Relaxed point defects in Cs2Ca2SbAs (Pmma)

Each is one defect in a periodic cell, named by the atoms that it adds and removes. Nearby atoms may have rearranged, and its site needn't be the most stable one. Unless it was free, the lattice is the bulk crystal's, which may come from another functional.

Sb in place of one Cs atom (As8Ca16Cs15Sb9, charge -2), loosely relaxed in r2SCAN+rVV10:
48
Lattice="7.491 -7.4778 -8.4694 7.491 7.4778 -8.4694 7.491 -7.4778 8.4694" pbc="T T T"
Cs 13.264 0.147 -13.901
Cs 13.038 -3.692 -11.656
Sb 13.084 0.037 -10.097
As 9.364 -3.696 -9.995
As 16.854 -3.708 -9.994
As 9.364 3.757 -9.874
Ca 15.025 -5.485 -8.52
Ca 18.684 -5.486 -8.521
Ca 15.025 -1.884 -8.549
Ca 11.248 1.982 -8.494
Ca 7.537 -5.425 -8.306
Ca 11.191 -5.424 -8.305
Ca 7.527 -1.977 -8.346
Ca 11.201 -1.974 -8.348
As 13.276 -3.661 -7.166
Sb 9.363 -7.779 -6.929
Sb 16.855 -7.387 -6.751
Sb 9.363 0.083 -6.824
Sb 9.362 -5.195 -5.758
Cs 12.955 -7.332 -5.432
Cs 5.594 0.002 -5.435
Cs 13.133 0.001 -5.437
Cs 9.363 3.685 -5.209
Cs 16.853 -3.694 -5.124
Cs 6.501 -3.731 -3.618
Cs 12.23 -3.731 -3.615
Cs 13.181 -11.17 -3.186
Cs 16.854 -7.472 -2.986
Cs 9.363 -0.19 -3.048
Cs 9.364 -7.476 -2.921
Sb 13.136 -7.443 -1.625
Sb 5.634 0.053 -1.624
Sb 13.092 0.052 -1.623
As 9.364 -3.657 -1.169
Ca 11.193 -9.364 -0.079
Ca 3.847 -1.999 -0.137
Ca 14.88 -2.001 -0.136
Ca 14.971 -5.494 -0.024
Ca 7.464 -5.483 0.056
Ca 11.263 -5.484 0.055
Ca 7.476 -1.878 0.129
Ca 11.25 -1.878 0.129
As 12.943 -11.141 1.303
As 5.602 -3.719 1.502
As 13.123 -3.72 1.503
Sb 9.364 -7.446 1.672
Cs 9.364 -3.699 3.221
Cs 9.364 -7.4 5.505

Sb in place of one Cs atom (As8Ca16Cs15Sb9, charge -4), loosely relaxed in r2SCAN+rVV10:
48
Lattice="7.491 -7.4778 -8.4694 7.491 7.4778 -8.4694 7.491 -7.4778 8.4694" pbc="T T T"
Cs 13.151 -0.036 -13.915
Cs 12.904 -3.742 -11.51
Sb 13.103 -0.012 -10.099
As 9.366 3.737 -10.087
As 9.365 -3.741 -9.955
As 16.854 -3.74 -10.002
Ca 15.049 -5.566 -8.597
Ca 18.66 -5.563 -8.596
Ca 15.048 -1.916 -8.596
Ca 11.257 2.025 -8.63
Ca 7.64 -5.397 -7.999
Ca 11.088 -5.399 -7.998
Ca 7.637 -2.083 -8.002
Ca 11.087 -2.086 -7.995
As 13.408 -3.742 -7.16
Sb 9.363 -7.852 -6.941
Sb 9.361 0.368 -6.942
Sb 16.856 -7.475 -6.755
Sb 9.358 -3.739 -5.82
Cs 13.067 -7.516 -5.446
Cs 5.661 0.031 -5.444
Cs 13.065 0.031 -5.446
Cs 16.853 -3.741 -5.258
Cs 9.363 3.737 -5.148
Cs 6.259 -3.741 -3.583
Cs 12.47 -3.746 -3.58
Cs 9.364 -6.772 -3.34
Cs 9.362 -0.709 -3.337
Cs 13.315 -11.22 -3.041
Cs 16.856 -7.647 -2.887
Sb 13.119 -7.49 -1.624
Sb 5.609 0.008 -1.628
Sb 13.119 0.009 -1.623
As 9.363 -3.741 -1.104
Ca 14.963 -5.45 -0.161
Ca 3.766 -2.031 -0.16
Ca 14.963 -2.031 -0.161
Ca 11.169 -9.395 -0.126
Ca 7.464 -5.556 0.071
Ca 11.263 -5.554 0.07
Ca 7.464 -1.926 0.07
Ca 11.263 -1.927 0.069
As 12.812 -11.218 1.311
As 5.612 -3.741 1.481
As 13.115 -3.74 1.481
Sb 9.364 -7.484 1.714
Cs 9.365 -3.74 3.163
Cs 9.364 -7.315 5.582

Sb in place of one Cs atom (As8Ca16Cs15Sb9, charge +1, atomic moments summing to 0.5 μB), relaxed in r2SCAN+rVV10:
48
Lattice="7.491 -7.4778 -8.4694 7.491 7.4778 -8.4694 7.491 -7.4778 8.4694" pbc="T T T"
Cs 13.201 -0.071 -13.849
Cs 13.135 -3.725 -11.57
Sb 13.136 -0.034 -10.044
As 9.437 3.746 -9.936
As 17.011 -3.735 -9.804
As 9.344 -3.736 -9.387
Ca 18.775 -5.62 -8.48
Ca 15.089 -5.546 -8.478
Ca 15.083 -1.937 -8.463
Ca 11.297 2.001 -8.486
Ca 11.318 -5.605 -8.216
Ca 11.312 -1.876 -8.18
As 13.248 -3.75 -7.08
Sb 9.336 -7.653 -6.884
Sb 9.349 0.196 -6.873
Sb 16.931 -7.464 -6.755
Sb 8.624 -3.793 -6.652
Cs 13.179 0.112 -5.451
Cs 13.182 -7.547 -5.441
Cs 5.71 0.136 -5.376
Cs 9.25 3.74 -5.153
Cs 16.546 -3.754 -5.117
Cs 12.265 -3.74 -3.569
Cs 12.874 -11.2 -3.27
Cs 6.009 -3.73 -3.315
Cs 9.344 -7.148 -3.125
Cs 9.334 -0.386 -3.145
Cs 16.971 -7.297 -2.984
Sb 13.052 -7.392 -1.722
Sb 13.036 -0.114 -1.744
Sb 5.651 0.026 -1.585
As 9.347 -3.745 -1.256
Ca 14.958 -13.317 -0.187
Ca 14.966 -9.124 -0.11
Ca 14.964 -5.437 -0.099
Ca 14.951 -2.043 -0.101
Ca 11.292 -9.354 0.015
Ca 3.81 -1.993 -0.014
Ca 7.509 -5.551 0.083
Ca 11.262 -5.51 0.075
Ca 11.255 -1.977 0.081
Ca 7.511 -1.93 0.085
As 13.412 -11.245 1.338
As 5.659 -3.734 1.5
As 13.14 -3.739 1.515
Sb 9.442 -7.493 1.711
Cs 9.335 -3.743 3.289
Cs 9.486 -7.701 5.465

Sb in place of one Cs atom (As8Ca16Cs15Sb9, charge -1, atomic moments summing to 0.4 μB), loosely relaxed in r2SCAN+rVV10:
48
Lattice="7.491 -7.4778 -8.4694 7.491 7.4778 -8.4694 7.491 -7.4778 8.4694" pbc="T T T"
Cs 13.169 0.119 -13.89
Cs 13.062 -3.672 -11.682
As 9.365 -3.678 -10.054
Sb 13.101 0.022 -10.077
As 16.855 -3.705 -9.934
As 9.363 3.783 -9.855
Ca 15.017 -5.506 -8.507
Ca 18.692 -5.506 -8.507
Ca 7.53 -5.432 -8.476
Ca 11.197 -5.432 -8.473
Ca 15.002 -1.912 -8.493
Ca 11.249 1.986 -8.493
Ca 7.542 -1.972 -8.359
Ca 11.186 -1.971 -8.359
As 13.191 -3.725 -7.129
Sb 9.363 -7.668 -6.876
Sb 16.854 -7.4 -6.757
Sb 9.363 0.084 -6.828
Sb 9.359 -5.03 -5.892
Cs 13.05 -7.36 -5.421
Cs 5.617 0.022 -5.433
Cs 13.111 0.021 -5.435
Cs 9.363 3.683 -5.179
Cs 16.854 -3.712 -5.1
Cs 6.455 -3.729 -3.525
Cs 12.274 -3.731 -3.526
Cs 13.156 -11.149 -3.213
Cs 16.855 -7.473 -2.973
Cs 9.363 -0.191 -3.046
Cs 9.364 -7.434 -2.917
Sb 13.118 -7.456 -1.606
Sb 5.633 0.035 -1.635
Sb 13.094 0.034 -1.635
As 9.364 -3.68 -1.17
Ca 3.836 -1.983 -0.122
Ca 14.891 -1.983 -0.121
Ca 11.216 -9.39 -0.023
Ca 14.969 -5.492 -0.023
Ca 7.465 -5.495 0.079
Ca 11.262 -5.495 0.079
Ca 7.477 -1.892 0.119
Ca 11.249 -1.892 0.12
As 13.028 -11.204 1.34
As 5.589 -3.704 1.498
As 13.138 -3.704 1.499
Sb 9.364 -7.465 1.671
Cs 9.364 -3.705 3.203
Cs 9.364 -7.437 5.452

Sb in place of one Cs atom (As8Ca16Cs15Sb9, charge -3, atomic moments summing to 0.4 μB), loosely relaxed in r2SCAN+rVV10:
48
Lattice="7.491 -7.4778 -8.4694 7.491 7.4778 -8.4694 7.491 -7.4778 8.4694" pbc="T T T"
Cs 13.12 -0.014 -13.905
Cs 12.955 -3.742 -11.575
Sb 13.088 -0.004 -10.089
As 9.364 -3.741 -10.025
As 16.855 -3.74 -10.031
As 9.364 3.736 -9.967
Ca 15.048 -5.56 -8.603
Ca 18.661 -5.561 -8.603
Ca 15.047 -1.921 -8.602
Ca 11.255 1.994 -8.555
Ca 7.59 -5.395 -8.138
Ca 11.138 -5.395 -8.136
Ca 7.589 -2.088 -8.135
Ca 11.138 -2.088 -8.137
As 13.395 -3.741 -7.171
Sb 9.363 -7.695 -6.867
Sb 9.364 0.213 -6.867
Sb 16.854 -7.466 -6.777
Sb 9.364 -3.739 -5.872
Cs 13.098 -7.493 -5.436
Cs 5.63 0.011 -5.436
Cs 13.097 0.01 -5.437
Cs 16.854 -3.741 -5.216
Cs 9.363 3.738 -5.171
Cs 6.232 -3.74 -3.57
Cs 12.495 -3.743 -3.57
Cs 9.364 -6.817 -3.225
Cs 9.363 -0.665 -3.223
Cs 13.264 -11.219 -3.107
Cs 16.855 -7.611 -2.922
Sb 13.131 -7.481 -1.619
Sb 5.596 -0.002 -1.619
Sb 13.131 -0.002 -1.619
As 9.364 -3.741 -1.112
Ca 11.171 -9.399 -0.132
Ca 14.964 -5.484 -0.086
Ca 3.763 -1.999 -0.086
Ca 14.964 -1.999 -0.086
Ca 7.457 -5.547 0.085
Ca 11.27 -5.547 0.085
Ca 7.457 -1.935 0.085
Ca 11.269 -1.935 0.085
As 12.823 -11.22 1.298
As 5.596 -3.74 1.504
As 13.131 -3.74 1.504
Sb 9.364 -7.494 1.691
Cs 9.364 -3.74 3.161
Cs 9.364 -7.352 5.547

Sb in place of one Ca atom (As8Ca15Cs16Sb9, charge -1), relaxed in r2SCAN+rVV10:
48
Lattice="7.491 -7.4778 -8.4694 7.491 7.4778 -8.4694 7.491 -7.4778 8.4694" pbc="T T T"
Cs 13.351 0.23 -14.045
Cs 13.024 -3.73 -11.718
Sb 13.13 -0.025 -10.133
As 9.495 -3.652 -10.019
As 16.85 -3.732 -9.871
As 9.382 3.745 -9.877
Ca 14.948 -5.537 -8.483
Ca 18.747 -5.487 -8.507
Ca 11.243 1.91 -8.46
Ca 7.506 1.965 -8.487
Ca 11.04 -5.593 -8.389
Ca 11.263 -1.955 -8.442
Ca 14.978 -1.967 -8.437
Ca 7.568 5.636 -8.414
As 13.084 -3.772 -7.041
Sb 16.895 -7.453 -6.86
Sb 9.333 -0.052 -6.85
Sb 9.6 -7.752 -6.578
Cs 13.116 0.001 -5.473
Cs 13.202 -7.384 -5.42
Cs 9.024 -3.991 -5.379
Cs 5.641 -0.051 -5.417
Cs 16.847 -3.746 -5.183
Cs 9.223 3.648 -5.159
Cs 12.925 -11.129 -3.436
Cs 12.959 -3.727 -3.275
Cs 16.922 -7.463 -3.052
Cs 5.531 -3.73 -3.084
Cs 9.342 -0.098 -3.048
Cs 9.394 -7.526 -2.921
Sb 13.063 -0.038 -1.694
Sb 13.112 -7.467 -1.635
Sb 5.584 0.003 -1.608
As 9.414 -3.739 -1.428
Sb 14.533 -12.572 -0.374
Ca 14.963 -9.47 -0.112
Ca 11.241 -9.42 0.006
Ca 7.549 -5.571 -0.048
Ca 11.266 -5.524 0.043
Ca 7.525 -1.954 -0.006
Ca 3.806 -2.008 0.074
Ca 11.267 -1.955 0.051
As 5.709 -3.828 1.365
As 13.158 -3.724 1.436
As 13.008 -11.156 1.677
Sb 9.381 -7.49 1.686
Cs 9.323 -3.727 3.227
Cs 9.309 -7.381 5.544

Sb in place of one Ca atom (As8Ca15Cs16Sb9, charge -3), loosely relaxed in r2SCAN+rVV10:
48
Lattice="7.491 -7.4778 -8.4694 7.491 7.4778 -8.4694 7.491 -7.4778 8.4694" pbc="T T T"
Cs 13.24 0.342 -14.067
Cs 13.781 -3.433 -12.084
As 10.859 -3.87 -10.89
Sb 13.079 -0.013 -10.129
As 9.313 3.723 -9.85
As 16.81 -3.761 -9.836
Sb 8.645 -4.062 -9.465
Ca 11.161 -2.128 -8.589
Ca 11.201 -5.623 -8.533
Ca 11.167 1.868 -8.515
Ca 14.931 -5.556 -8.439
Ca 18.8 -5.498 -8.407
Ca 14.857 -2.005 -8.408
As 13.042 -3.802 -6.927
Sb 16.842 -7.461 -6.777
Sb 9.304 -0.024 -6.821
Sb 9.465 -7.71 -6.651
Cs 12.978 -0.105 -5.455
Cs 13.097 -7.435 -5.375
Cs 9.13 -4.01 -5.425
Cs 5.309 0.295 -5.21
Cs 9.687 3.612 -5.211
Cs 16.761 -3.777 -5.078
Cs 12.984 -3.755 -3.183
Cs 13.051 -11.338 -3.111
Cs 5.566 -3.699 -3.109
Cs 16.795 -7.961 -2.958
Cs 9.261 -0.147 -3.019
Cs 9.315 -7.555 -2.933
Sb 12.936 -0.089 -1.692
Sb 12.991 -7.518 -1.575
Sb 5.665 -0.148 -1.518
As 9.282 -3.784 -1.41
Ca 7.414 -5.576 0.006
Ca 11.139 -5.559 0.011
Ca 14.937 -5.546 -0.019
Ca 11.169 -1.944 -0.006
Ca 14.95 -1.857 0.018
Ca 11.054 -9.405 0.132
Ca 3.725 -2.026 0.055
Ca 7.475 -2.024 0.138
Ca 14.621 -9.364 0.401
As 13.053 -3.755 1.291
As 5.561 -3.86 1.478
Sb 9.199 -7.476 1.72
As 12.721 -11.032 1.806
Cs 9.269 -3.774 3.034
Cs 9.179 -7.263 5.627

Sb in place of one Ca atom (As8Ca15Cs16Sb9, charge -5), relaxed in r2SCAN+rVV10:
48
Lattice="7.491 -7.4778 -8.4694 7.491 7.4778 -8.4694 7.491 -7.4778 8.4694" pbc="T T T"
Cs 13.276 0.263 -13.865
Cs 13.109 -3.732 -11.743
As 9.768 -3.369 -10.507
Sb 13.142 0.057 -10.093
As 16.919 -3.764 -9.801
As 9.356 3.837 -9.826
Ca 11.238 -1.931 -8.583
Sb 7.497 -5.689 -8.473
Ca 10.639 -5.513 -8.483
Ca 14.984 -5.529 -8.474
Ca 19.337 -5.51 -8.461
Ca 14.976 -1.97 -8.473
Ca 11.199 1.957 -8.457
Ca 7.494 6.058 -8.47
As 13.037 -3.769 -7.148
Sb 16.964 -7.428 -6.92
Sb 9.292 -0.086 -6.932
Sb 9.692 -7.847 -6.278
Cs 13.027 -0.106 -5.736
Cs 13.214 -7.394 -5.401
Cs 5.639 0.03 -5.433
Cs 16.848 -3.732 -5.203
Cs 8.925 -4.011 -5.143
Cs 9.373 3.638 -5.112
Cs 13.069 -3.842 -3.369
Cs 13.54 -11.479 -3.332
Cs 9.258 0.081 -3.074
Cs 16.827 -7.458 -3.043
Cs 5.422 -3.624 -2.979
Cs 9.443 -7.591 -2.749
Sb 12.786 -0.366 -2.19
Sb 5.512 0.047 -1.553
Sb 13.177 -7.565 -1.545
As 9.323 -3.769 -1.412
Ca 11.242 -1.936 -0.143
Ca 14.975 -10.085 0.002
Ca 7.49 -5.518 -0.007
Ca 11.272 -5.521 -0.019
Ca 14.981 -5.453 -0.007
Ca 7.494 -1.916 -0.003
Ca 11.229 -9.411 0.108
Ca 3.739 -1.937 0.143
As 5.662 -3.768 1.4
As 13.118 -3.642 1.35
Sb 9.325 -7.421 1.614
As 12.705 -10.843 2.03
Cs 9.556 -3.626 2.969
Cs 9.194 -7.226 5.393

Sb in place of one Ca atom (As8Ca15Cs16Sb9, charge -2, atomic moments summing to 0.4 μB), relaxed in r2SCAN+rVV10:
48
Lattice="7.491 -7.4778 -8.4694 7.491 7.4778 -8.4694 7.491 -7.4778 8.4694" pbc="T T T"
Cs 13.238 0.349 -14.08
Cs 13.753 -3.459 -12.056
As 10.781 -3.911 -10.801
Sb 13.05 -0.05 -10.137
As 16.822 -3.757 -9.866
As 9.311 3.717 -9.85
Sb 8.63 -4.133 -9.404
Ca 11.184 -2.129 -8.497
Ca 11.173 1.871 -8.51
Ca 11.287 -5.628 -8.406
Ca 14.97 -5.552 -8.446
Ca 18.801 -5.502 -8.415
Ca 14.88 -1.999 -8.42
Ca 7.12 -1.897 -8.043
As 13.094 -3.795 -6.908
Sb 16.843 -7.474 -6.786
Sb 9.308 -0.044 -6.835
Sb 9.448 -7.629 -6.716
Cs 13.117 -7.466 -5.364
Cs 13.002 -0.088 -5.447
Cs 9.103 -3.97 -5.329
Cs 5.329 0.266 -5.252
Cs 9.658 3.636 -5.249
Cs 16.751 -3.768 -5.095
Cs 12.975 -3.758 -3.186
Cs 13.029 -11.353 -3.12
Cs 5.528 -3.699 -3.115
Cs 16.806 -7.833 -2.974
Cs 9.322 -7.546 -2.962
Cs 9.274 -0.143 -3.028
Sb 12.954 -0.079 -1.69
Sb 13.018 -7.551 -1.58
Sb 5.647 -0.095 -1.548
As 9.276 -3.786 -1.408
Ca 7.394 -5.575 -0.015
Ca 11.153 -5.564 -0.003
Ca 14.929 -5.551 -0.016
Ca 3.722 -2.012 0.028
Ca 11.176 -1.946 -0.012
Ca 14.934 -1.868 0.006
Ca 11.056 -9.409 0.122
Ca 7.461 -2.007 0.103
As 13.054 -3.76 1.309
As 5.551 -3.834 1.466
Sb 9.203 -7.461 1.696
As 12.728 -11.041 1.797
Cs 9.257 -3.77 3.024
Cs 9.182 -7.358 5.588

Sb in place of one Ca atom (As8Ca15Cs16Sb9, charge -4, atomic moments summing to 0.3 μB), relaxed in r2SCAN+rVV10:
48
Lattice="7.491 -7.4778 -8.4694 7.491 7.4778 -8.4694 7.491 -7.4778 8.4694" pbc="T T T"
Cs 13.199 0.161 -13.83
Cs 13.104 -3.721 -11.755
As 9.728 -3.395 -10.459
Sb 13.143 0.08 -10.083
As 16.938 -3.768 -9.823
As 9.338 3.821 -9.825
Ca 11.252 -1.91 -8.586
Ca 10.813 -5.459 -8.536
Ca 15.002 -5.519 -8.485
Ca 7.523 -2.672 -8.451
Ca 14.993 -1.96 -8.49
Ca 19.312 -5.54 -8.434
Ca 11.189 1.967 -8.446
Sb 7.738 -5.946 -8.249
As 13.061 -3.752 -7.149
Sb 16.95 -7.427 -6.906
Sb 9.293 -0.104 -6.925
Sb 9.58 -7.699 -6.355
Cs 13.04 -0.1 -5.707
Cs 5.631 0 -5.451
Cs 13.18 -7.367 -5.426
Cs 16.869 -3.724 -5.217
Cs 9.373 3.696 -5.152
Cs 8.995 -3.921 -5.124
Cs 13.055 -3.803 -3.362
Cs 13.445 -11.406 -3.318
Cs 9.252 0.123 -3.074
Cs 16.819 -7.459 -3.031
Cs 5.434 -3.64 -3.015
Cs 9.427 -7.557 -2.757
Sb 12.795 -0.292 -2.142
Sb 13.175 -7.583 -1.57
Sb 5.518 0.053 -1.573
As 9.305 -3.76 -1.409
Ca 11.217 -1.932 -0.142
Ca 7.474 -5.496 0.025
Ca 11.264 -5.526 -0.037
Ca 14.969 -5.503 -0.008
Ca 7.476 -1.902 -0.002
Ca 14.938 -1.589 -0.045
Ca 11.238 -9.415 0.083
Ca 3.703 -1.901 0.105
As 13.108 -3.66 1.337
As 5.617 -3.723 1.417
Sb 9.333 -7.423 1.604
As 12.755 -10.899 1.953
Cs 9.544 -3.637 2.995
Cs 9.177 -7.222 5.401

Cs in place of one As atom (As7Ca16Cs17Sb8, charge +2), relaxed in r2SCAN+rVV10:
48
Lattice="7.491 -7.4778 -8.4694 7.491 7.4778 -8.4694 7.491 -7.4778 8.4694" pbc="T T T"
Cs 13.126 -0.043 -13.879
Cs 13.255 -3.696 -11.729
Sb 13.316 0.019 -10.08
As 16.979 -3.786 -9.862
As 9.377 3.764 -9.895
As 9.403 -3.746 -9.825
Ca 11.322 -5.599 -8.563
Ca 15.049 -5.607 -8.578
Ca 11.364 -1.946 -8.57
Ca 11.346 1.97 -8.564
Ca 15.111 -2.003 -8.442
Ca 7.576 -1.944 -8.384
Ca 7.605 1.943 -8.445
Ca 7.567 5.543 -8.371
Ca 7.547 -5.533 -8.341
Ca 18.78 -5.541 -8.329
As 13.175 -3.807 -7.153
Sb 9.545 0.001 -6.868
Sb 9.465 -7.465 -6.774
Sb 16.856 -7.547 -6.793
Cs 9.963 -3.702 -5.468
Cs 6.012 0.338 -5.453
Cs 13.128 -7.51 -5.362
Cs 16.171 -4.182 -5.266
Cs 13.12 -0.11 -5.349
Cs 9.582 3.687 -5.225
Cs 3.924 -2.353 -4.051
Cs 6.892 -4.257 -3.347
Cs 13.192 -11.238 -3.157
Cs 9.535 -7.783 -3.009
Cs 16.929 -7.498 -2.97
Cs 13.212 -3.722 -2.998
Cs 9.509 0.122 -3.025
Sb 5.726 -0.127 -1.686
Sb 13.164 -7.471 -1.549
Sb 13.103 -0.026 -1.504
Ca 3.794 -1.975 0.026
Ca 11.337 -9.474 0.098
Ca 7.499 -1.997 0.128
Ca 11.289 -1.968 0.146
Ca 11.309 -5.626 0.185
Ca 7.546 -5.659 0.322
As 5.668 -3.779 1.503
As 13.167 -3.761 1.457
As 13.206 -11.226 1.556
Sb 9.469 -7.593 1.836
Cs 9.444 -3.703 3.396
Cs 9.162 -7.187 5.544

Cs in place of one As atom (As7Ca16Cs17Sb8, charge +4), relaxed in r2SCAN+rVV10:
48
Lattice="7.491 -7.4778 -8.4694 7.491 7.4778 -8.4694 7.491 -7.4778 8.4694" pbc="T T T"
Cs 13.282 0.192 -13.87
Cs 13.26 -3.75 -11.809
Sb 13.295 0.24 -10.147
As 16.95 -3.75 -9.937
As 9.427 -3.735 -9.904
As 9.28 3.749 -9.857
Ca 11.335 -5.594 -8.678
Ca 11.345 -1.88 -8.69
Ca 15.035 -5.546 -8.643
Ca 15.046 -1.947 -8.64
Ca 7.548 -5.54 -8.523
Ca 7.548 -1.93 -8.532
Ca 11.209 1.978 -8.518
Ca 18.801 -5.491 -8.443
Ca 7.544 1.924 -8.382
Ca 7.544 5.563 -8.368
As 13.153 -3.74 -7.268
Sb 9.455 -7.418 -6.859
Sb 9.472 -0.038 -6.887
Sb 16.883 -7.415 -6.751
Cs 9.76 -3.716 -5.726
Cs 16.308 -3.765 -5.511
Cs 5.84 -0.176 -5.418
Cs 12.988 -7.135 -5.317
Cs 12.953 -0.414 -5.297
Cs 9.54 3.712 -5.276
Cs 4.439 -3.598 -3.7
Cs 13.193 -11.227 -3.23
Cs 9.496 -7.892 -3.118
Cs 9.464 0.332 -3.102
Cs 16.843 -7.427 -2.995
Cs 13.42 -3.75 -3.04
Cs 7.816 -3.953 -2.529
Sb 5.778 -0.24 -1.697
Sb 13.081 -7.409 -1.595
Sb 13.085 -0.063 -1.587
Ca 11.32 -9.478 0.022
Ca 3.707 -1.953 -0.018
Ca 11.439 -5.757 0.371
Ca 11.441 -1.733 0.353
Ca 7.213 -1.678 0.59
Ca 7.167 -5.866 0.719
As 13.228 -11.217 1.407
As 5.548 -3.73 1.538
As 13.101 -3.741 1.472
Sb 9.413 -7.578 1.743
Cs 9.49 -3.721 3.487
Cs 9.333 -7.495 5.487

Cs in place of one As atom (As7Ca16Cs17Sb8, charge -2, atomic moments summing to 0.4 μB), relaxed in r2SCAN+rVV10:
48
Lattice="7.491 -7.4778 -8.4694 7.491 7.4778 -8.4694 7.491 -7.4778 8.4694" pbc="T T T"
Cs 13.161 0.139 -13.789
Cs 13.103 -3.746 -11.618
Sb 13.094 0.002 -10.021
As 9.242 -3.745 -9.86
As 16.734 -3.746 -9.879
As 9.394 3.735 -9.805
Ca 11.152 -5.557 -8.537
Ca 18.612 -5.588 -8.542
Ca 11.149 -1.935 -8.533
Ca 14.906 -5.521 -8.355
Ca 14.903 -1.973 -8.352
Ca 11.249 1.944 -8.394
As 12.924 -3.749 -7.098
Sb 9.271 -7.471 -6.9
Sb 9.264 -0.017 -6.906
Sb 16.799 -7.298 -6.58
Cs 9.129 -3.742 -5.827
Cs 13.005 -7.474 -5.413
Cs 12.997 -0.002 -5.413
Cs 5.669 -0.151 -5.318
Cs 17.52 -3.746 -5.153
Cs 9.256 3.726 -5.2
Cs 14.141 -3.708 -3.713
Cs 12.936 -11.221 -3.327
Cs 9.254 -7.726 -3.115
Cs 5.697 -3.745 -3.076
Cs 9.262 0.22 -3.121
Cs 16.824 -7.464 -2.909
Cs 10.75 -3.755 -2.637
Sb 12.931 -7.295 -1.641
Sb 12.94 -0.199 -1.645
Sb 5.606 -0.017 -1.553
Ca 14.832 -13.084 -0.163
Ca 14.829 -9.362 -0.168
Ca 11.118 -9.382 -0.066
Ca 14.897 -5.488 0.033
Ca 14.902 -2 0.04
Ca 7.624 -5.557 0.092
Ca 3.761 -1.957 0.076
Ca 7.624 -1.934 0.092
Ca 11.208 -5.598 0.493
Ca 11.212 -1.896 0.482
As 13.046 -11.225 1.253
As 5.65 -3.746 1.458
As 13.189 -3.746 1.702
Sb 9.301 -7.673 1.898
Cs 9.145 -3.74 3.502
Cs 9.341 -7.495 5.561

Cs in place of one As atom (As7Ca16Cs17Sb8, charge +3, atomic moments summing to 0.2 μB), loosely relaxed in r2SCAN+rVV10:
48
Lattice="7.491 -7.4778 -8.4694 7.491 7.4778 -8.4694 7.491 -7.4778 8.4694" pbc="T T T"
Cs 13.168 -0.141 -13.859
Cs 13.276 -3.713 -11.677
Sb 13.318 -0.031 -10.076
As 9.399 3.76 -9.957
As 16.962 -3.785 -9.823
As 9.408 -3.741 -9.785
Ca 11.333 1.957 -8.599
Ca 11.318 -5.599 -8.514
Ca 15.04 -5.602 -8.531
Ca 11.365 -1.951 -8.516
Ca 7.624 1.946 -8.504
Ca 15.102 -2.016 -8.383
Ca 7.566 -1.942 -8.369
Ca 7.593 5.541 -8.445
Ca 7.541 -5.533 -8.333
Ca 18.788 -5.541 -8.325
As 13.174 -3.816 -7.073
Sb 9.533 0.023 -6.871
Sb 16.873 -7.611 -6.814
Sb 9.443 -7.488 -6.777
Cs 9.866 -3.694 -5.453
Cs 13.105 -7.512 -5.36
Cs 6.071 0.376 -5.426
Cs 16.293 -4.267 -5.276
Cs 13.097 -0.098 -5.343
Cs 9.558 3.706 -5.26
Cs 3.902 -2.21 -4.078
Cs 6.754 -4.311 -3.379
Cs 13.189 -11.231 -3.171
Cs 13.287 -3.712 -3.105
Cs 9.515 -7.862 -3.015
Cs 16.944 -7.579 -2.969
Cs 9.502 0.253 -3.037
Sb 5.721 -0.088 -1.694
Sb 13.16 -7.481 -1.568
Sb 13.111 -0.01 -1.535
Ca 3.778 -1.964 -0.01
Ca 11.338 -9.482 0.101
Ca 7.409 -1.924 0.142
Ca 11.406 -5.684 0.223
Ca 11.381 -1.909 0.15
Ca 7.451 -5.727 0.352
As 13.184 -3.754 1.423
As 5.659 -3.775 1.46
As 13.197 -11.233 1.571
Sb 9.478 -7.533 1.81
Cs 9.489 -3.704 3.436
Cs 9.146 -7.107 5.569

Cs in place of one As atom (As7Ca16Cs17Sb8, charge +1, atomic moments summing to 0.2 μB), relaxed in r2SCAN+rVV10:
48
Lattice="7.491 -7.4778 -8.4694 7.491 7.4778 -8.4694 7.491 -7.4778 8.4694" pbc="T T T"
Cs 13.127 -0.076 -13.89
Cs 13.311 -3.7 -11.712
Sb 13.324 -0.003 -10.063
As 9.387 3.763 -9.899
As 16.978 -3.781 -9.842
As 9.424 -3.749 -9.799
Ca 15.062 -5.631 -8.559
Ca 11.356 1.962 -8.565
Ca 11.336 -5.609 -8.54
Ca 11.371 -1.947 -8.542
Ca 7.568 1.956 -8.481
Ca 15.118 -2.001 -8.407
Ca 7.569 -1.941 -8.398
Ca 7.544 5.547 -8.407
Ca 7.552 -5.528 -8.339
Ca 18.799 -5.545 -8.322
As 13.181 -3.819 -7.128
Sb 9.519 0.021 -6.898
Sb 9.457 -7.483 -6.785
Sb 16.878 -7.546 -6.789
Cs 9.872 -3.692 -5.476
Cs 5.975 0.348 -5.465
Cs 13.138 -7.525 -5.384
Cs 13.099 -0.123 -5.338
Cs 16.188 -4.211 -5.221
Cs 9.575 3.705 -5.245
Cs 3.955 -2.344 -4.074
Cs 6.902 -4.239 -3.271
Cs 13.191 -11.24 -3.163
Cs 13.159 -3.706 -3.071
Cs 9.498 0.178 -3.07
Cs 9.52 -7.747 -3.005
Cs 16.942 -7.532 -2.959
Sb 5.735 -0.13 -1.683
Sb 13.146 -7.474 -1.559
Sb 13.135 0.013 -1.519
Ca 3.812 -1.972 0.027
Ca 11.222 -2.004 0.013
Ca 11.345 -9.47 0.108
Ca 7.568 -2.06 0.118
Ca 11.221 -5.581 0.156
Ca 7.565 -5.657 0.404
As 13.151 -3.746 1.426
As 5.627 -3.772 1.515
As 13.227 -11.22 1.564
Sb 9.482 -7.642 1.871
Cs 9.533 -3.676 3.426
Cs 9.171 -7.166 5.571
